Relaxed structures: Fm-3m TiN(100) on I4/mmm Dy2O2Te(101)

11 cells of TiN(100) on 4 of Dy2O2Te(101), with [013] along [1-1-1]; the film is strained by +2.8% and −0.1% in the plane and −0.3% along its normal. The learned potential PET-MAD placed the film on the substrate, for up to three pairs of terminations. DFT then relaxed up to 6 Å on each side of the interface, with the rest of the substrate held and the rest of the film rigid, and the same atoms of each slab alone.

The interface (48 Dy, 66 N, 48 O, 24 Te and 66 Ti atoms), relaxed in r2SCAN+rVV10:
252
Lattice="1.9493 6.4844 0 -13.6448 6.4844 0 0 0 48" pbc="T T F"
Dy 0.001 1.57 7.144
O -1.949 2.534 7.146
Dy -9.745 8.055 7.144
Dy -5.847 8.055 7.144
Dy -1.948 8.055 7.144
O -11.695 9.018 7.146
O -7.797 9.018 7.146
O -3.898 9.018 7.146
Te -11.698 5.728 8.12
Te -7.799 5.728 8.12
Te -3.901 5.728 8.12
Te -0.002 5.728 8.12
O -3.898 2.271 9.119
O 0 2.271 9.119
O -9.746 8.755 9.119
O -5.848 8.756 9.119
Dy -5.848 3.317 9.313
Dy -1.95 3.317 9.313
Dy -11.696 9.802 9.313
Dy -7.797 9.802 9.313
Dy 0 0.646 10.661
Dy -9.746 7.13 10.661
Dy -5.848 7.13 10.661
Dy -1.949 7.13 10.661
O -1.949 1.734 10.933
O -11.695 8.219 10.933
O -7.797 8.219 10.933
O -3.898 8.219 10.933
Te -7.797 4.688 11.868
Te -3.898 4.688 11.868
Te 0 4.688 11.868
Te -9.746 11.172 11.868
O 0 1.153 12.797
O -9.746 7.637 12.797
O -5.848 7.637 12.797
O -1.949 7.637 12.797
Dy -1.949 2.188 13.123
Dy -11.696 8.672 13.123
Dy -7.797 8.672 13.123
Dy -3.898 8.672 13.123
Dy -9.746 6.016 14.33
Dy -5.848 6.016 14.33
Dy -1.949 6.016 14.33
Dy -11.696 12.5 14.33
O -11.696 7.051 14.656
O -7.797 7.051 14.656
O -3.899 7.051 14.656
O 0 7.051 14.656
Te -3.898 3.516 15.586
Te 0 3.516 15.586
Te -9.746 10 15.586
Te -5.848 10 15.586
O -9.746 6.465 16.515
O -5.848 6.465 16.515
O -1.949 6.465 16.515
O -11.696 12.949 16.515
Dy -1.949 1.016 16.842
Dy -11.696 7.5 16.842
Dy -7.797 7.5 16.842
Dy -3.899 7.5 16.842
Dy -9.746 4.844 18.048
Dy -5.848 4.844 18.048
Dy -1.949 4.844 18.048
Dy -11.696 11.328 18.048
O -11.696 5.879 18.374
O -7.797 5.879 18.374
O -3.899 5.879 18.374
O 0 5.879 18.374
Te -3.898 2.344 19.304
Te 0 2.344 19.304
Te -9.746 8.828 19.304
Te -5.848 8.828 19.304
O -9.746 5.293 20.233
O -5.848 5.293 20.233
O -1.949 5.293 20.233
O -11.696 11.777 20.233
Dy -11.696 6.328 20.56
Dy -7.797 6.328 20.56
Dy -3.899 6.328 20.56
Dy 0 6.328 20.56
Dy -5.848 3.672 21.766
Dy -1.949 3.672 21.766
Dy -11.696 10.156 21.766
Dy -7.797 10.156 21.766
O -7.797 4.707 22.093
O -3.898 4.707 22.093
O 0 4.707 22.093
O -9.746 11.192 22.093
Te 0.028 1.178 23.033
Te -5.86 7.689 22.979
Te -1.944 7.645 23.064
Te -9.729 7.678 23.094
O -11.669 10.619 23.95
O -7.819 10.642 23.942
O -5.874 4.141 23.964
O -1.933 4.134 23.959
Dy -7.802 5.232 24.221
Dy 0.012 5.191 24.243
Dy -9.754 11.723 24.219
Dy -3.901 5.18 24.253
Dy -1.898 2.52 25.547
Dy -11.624 9.059 25.616
Dy -7.857 9.067 25.551
Dy -3.983 9.055 25.594
O -3.896 3.518 25.743
O 0.085 3.563 25.748
O -5.974 10.126 25.779
O -9.731 10.151 25.793
Te -5.884 6.649 26.679
Te -0.074 0.19 26.816
Te -1.971 6.552 26.907
Te -9.787 6.782 26.881
O -1.861 3.193 27.624
O -5.945 3.386 27.598
Dy -3.859 4.129 27.758
Dy 0.043 4.295 27.781
Dy -7.867 4.43 27.759
Dy -9.796 11.071 27.79
O -11.584 9.79 27.946
O -7.901 10.034 28.074
Ti -11.375 9.643 30.146
N -9.915 11.469 30.12
N 0.592 4.416 30.17
N -8.739 5.56 30.201
N -12.455 7.94 30.227
N -9.362 8.495 30.226
Ti -8.073 10.14 30.204
N -1.816 0.89 30.298
N -2.382 3.875 30.308
N -5.785 6.178 30.339
Ti -10.47 6.774 30.278
N -6.277 9.133 30.256
Ti -11.709 12.769 30.308
Ti -0.687 2.616 30.415
N -5.243 3.275 30.351
Ti -1.13 5.675 30.447
N -2.849 6.807 30.371
Ti -7.524 7.324 30.384
Ti -4.588 7.966 30.433
Ti -3.555 2.049 30.478
Ti -6.952 4.43 30.542
Ti -4.059 5.082 30.585
Ti 0.726 4.4 32.34
N -10.623 6.757 32.299
Ti -12.377 7.942 32.346
Ti -9.402 8.568 32.337
N -11.177 9.708 32.275
N -8.144 10.297 32.311
Ti -9.914 11.444 32.264
N -11.682 12.657 32.32
Ti -1.759 0.87 32.43
N -3.525 2.065 32.436
N -0.528 2.643 32.38
Ti -8.88 5.574 32.369
N -1.052 5.598 32.414
N -7.62 7.357 32.361
N -4.6 7.977 32.416
Ti -6.397 9.143 32.411
Ti -5.285 3.223 32.489
Ti -2.293 3.839 32.46
N -7.071 4.425 32.452
N -4.063 5.025 32.491
Ti -5.83 6.225 32.482
Ti -2.824 6.803 32.491
Ti -10.621 6.765 34.425
Ti -11.164 9.719 34.433
Ti -8.166 10.306 34.441
Ti -11.671 12.661 34.435
N -1.749 0.874 34.522
Ti -3.525 2.049 34.501
Ti -0.514 2.641 34.461
N -2.289 3.827 34.538
Ti -7.105 4.42 34.491
N 0.728 4.412 34.486
Ti -4.065 5.019 34.519
N -8.867 5.595 34.493
Ti -1.03 5.591 34.482
N -5.847 6.19 34.546
Ti -7.619 7.371 34.463
N -12.387 7.945 34.481
Ti -4.61 7.96 34.499
N -9.396 8.542 34.477
N -6.386 9.136 34.515
N -9.918 11.482 34.456
N -5.309 3.241 34.551
N -2.82 6.778 34.552
Ti -1.766 0.878 36.605
N -3.534 2.057 36.578
N -0.522 2.647 36.578
Ti -5.31 3.236 36.605
Ti -2.297 3.826 36.605
N -7.078 4.415 36.578
Ti 0.715 4.415 36.605
N -4.066 5.005 36.578
Ti -8.854 5.594 36.605
N -1.054 5.594 36.578
Ti -5.841 6.184 36.605
N -10.623 6.773 36.578
Ti -2.829 6.773 36.605
N -7.61 7.363 36.578
Ti -12.398 7.952 36.605
N -4.598 7.952 36.578
Ti -9.385 8.542 36.605
Ti -6.373 9.131 36.605
N -11.154 9.721 36.578
N -8.142 10.31 36.578
Ti -9.917 11.489 36.605
N -11.686 12.668 36.578
N -1.762 0.878 38.697
Ti -3.536 2.057 38.677
Ti -0.524 2.646 38.677
N -5.306 3.236 38.697
N -2.294 3.826 38.697
Ti -7.08 4.415 38.677
N 0.719 4.415 38.697
Ti -4.068 5.004 38.677
N -8.85 5.594 38.697
Ti -1.055 5.594 38.677
N -5.838 6.184 38.697
Ti -10.624 6.772 38.677
N -2.825 6.773 38.697
Ti -7.612 7.362 38.677
N -12.395 7.952 38.697
Ti -4.6 7.952 38.677
N -9.382 8.541 38.697
N -6.37 9.131 38.697
Ti -11.156 9.72 38.677
Ti -8.144 10.31 38.677
N -9.914 11.489 38.697
Ti -11.688 12.667 38.677
Ti -1.762 0.877 40.665
Ti -5.306 3.235 40.665
Ti -2.294 3.825 40.665
Ti 0.719 4.414 40.665
Ti -8.85 5.593 40.665
Ti -5.838 6.182 40.665
Ti -2.825 6.772 40.665
Ti -12.394 7.951 40.665
Ti -9.382 8.54 40.665
Ti -6.369 9.13 40.665
Ti -9.914 11.488 40.665
N -3.532 2.059 40.833
N -0.519 2.648 40.833
N -7.076 4.417 40.833
N -4.063 5.006 40.833
N -1.051 5.596 40.833
N -10.62 6.775 40.833
N -7.607 7.364 40.833
N -4.595 7.954 40.833
N -11.152 9.722 40.833
N -8.139 10.312 40.833
N -11.683 12.67 40.833

The strained slab of Fm-3m TiN(100) alone (66 N and 66 Ti atoms), relaxed in r2SCAN+rVV10:
132
Lattice="1.9493 6.4844 0 -13.6448 6.4844 0 0 0 24" pbc="T T F"
N -1.766 0.894 6.715
N -5.31 3.252 6.715
N -2.297 3.841 6.715
N 0.715 4.431 6.715
N -8.854 5.61 6.715
N -5.841 6.199 6.715
N -2.829 6.789 6.715
N -12.398 7.968 6.715
N -9.385 8.557 6.715
N -6.373 9.147 6.715
N -9.917 11.505 6.715
Ti -3.538 2.072 6.878
Ti -0.525 2.662 6.878
Ti -7.082 4.431 6.878
Ti -4.069 5.02 6.878
Ti -1.057 5.61 6.878
Ti -10.626 6.789 6.878
Ti -7.614 7.378 6.878
Ti -4.601 7.968 6.878
Ti -11.158 9.736 6.878
Ti -8.145 10.325 6.878
Ti -11.69 12.683 6.878
N -3.538 2.073 8.841
N -0.525 2.662 8.841
N -7.082 4.431 8.842
N -4.069 5.02 8.841
N -1.057 5.61 8.841
N -10.626 6.789 8.841
N -7.614 7.378 8.841
N -4.601 7.968 8.841
N -11.158 9.736 8.841
N -8.145 10.326 8.841
N -11.689 12.684 8.841
Ti -1.766 0.894 8.88
Ti -5.31 3.252 8.879
Ti -2.297 3.842 8.879
Ti 0.715 4.431 8.879
Ti -8.854 5.61 8.879
Ti -5.842 6.199 8.879
Ti -2.829 6.789 8.879
Ti -12.398 7.968 8.879
Ti -9.386 8.557 8.88
Ti -6.373 9.147 8.88
Ti -9.917 11.505 8.879
Ti -3.537 2.073 10.929
Ti -0.525 2.662 10.929
Ti -7.082 4.431 10.93
Ti -4.07 5.021 10.929
Ti -1.057 5.61 10.929
Ti -10.626 6.789 10.929
Ti -7.614 7.378 10.929
Ti -4.601 7.968 10.93
Ti -11.158 9.736 10.929
Ti -8.145 10.326 10.929
Ti -11.689 12.684 10.929
N -1.766 0.894 10.977
N -5.31 3.252 10.977
N -2.297 3.842 10.977
N 0.715 4.431 10.977
N -8.854 5.61 10.977
N -5.842 6.199 10.977
N -2.829 6.789 10.977
N -12.398 7.968 10.977
N -9.386 8.557 10.977
N -6.373 9.147 10.977
N -9.917 11.505 10.977
N -3.536 2.073 13.039
N -0.524 2.663 13.039
N -7.08 4.431 13.039
N -4.068 5.021 13.039
N -1.055 5.61 13.039
N -10.624 6.789 13.039
N -7.612 7.379 13.039
N -4.599 7.968 13.039
N -11.156 9.737 13.039
N -8.143 10.326 13.039
N -11.688 12.684 13.039
Ti -1.767 0.894 13.066
Ti -5.311 3.252 13.066
Ti -2.299 3.842 13.066
Ti 0.714 4.431 13.066
Ti -8.855 5.61 13.066
Ti -5.843 6.2 13.066
Ti -2.83 6.789 13.066
Ti -12.399 7.968 13.066
Ti -9.387 8.558 13.066
Ti -6.375 9.147 13.066
Ti -9.919 11.505 13.066
Ti -3.538 2.073 15.138
Ti -0.525 2.662 15.138
Ti -7.082 4.431 15.138
Ti -4.07 5.02 15.138
Ti -1.057 5.61 15.138
Ti -10.626 6.788 15.138
Ti -7.614 7.378 15.138
Ti -4.601 7.968 15.138
Ti -11.158 9.736 15.138
Ti -8.145 10.325 15.138
Ti -11.689 12.683 15.138
N -1.764 0.894 15.158
N -5.308 3.252 15.158
N -2.296 3.842 15.158
N 0.717 4.431 15.158
N -8.852 5.61 15.158
N -5.84 6.199 15.158
N -2.827 6.789 15.158
N -12.396 7.968 15.158
N -9.384 8.557 15.158
N -6.371 9.147 15.158
N -9.915 11.505 15.158
Ti -1.764 0.893 17.126
Ti -5.308 3.251 17.126
Ti -2.295 3.841 17.126
Ti 0.717 4.43 17.126
Ti -8.852 5.609 17.126
Ti -5.84 6.198 17.126
Ti -2.827 6.788 17.126
Ti -12.396 7.967 17.126
Ti -9.384 8.556 17.126
Ti -6.371 9.146 17.126
Ti -9.915 11.504 17.126
N -3.533 2.075 17.295
N -0.521 2.664 17.295
N -7.077 4.433 17.295
N -4.065 5.022 17.295
N -1.052 5.612 17.295
N -10.622 6.791 17.295
N -7.609 7.38 17.295
N -4.597 7.97 17.295
N -11.153 9.738 17.295
N -8.141 10.328 17.295
N -11.685 12.686 17.295
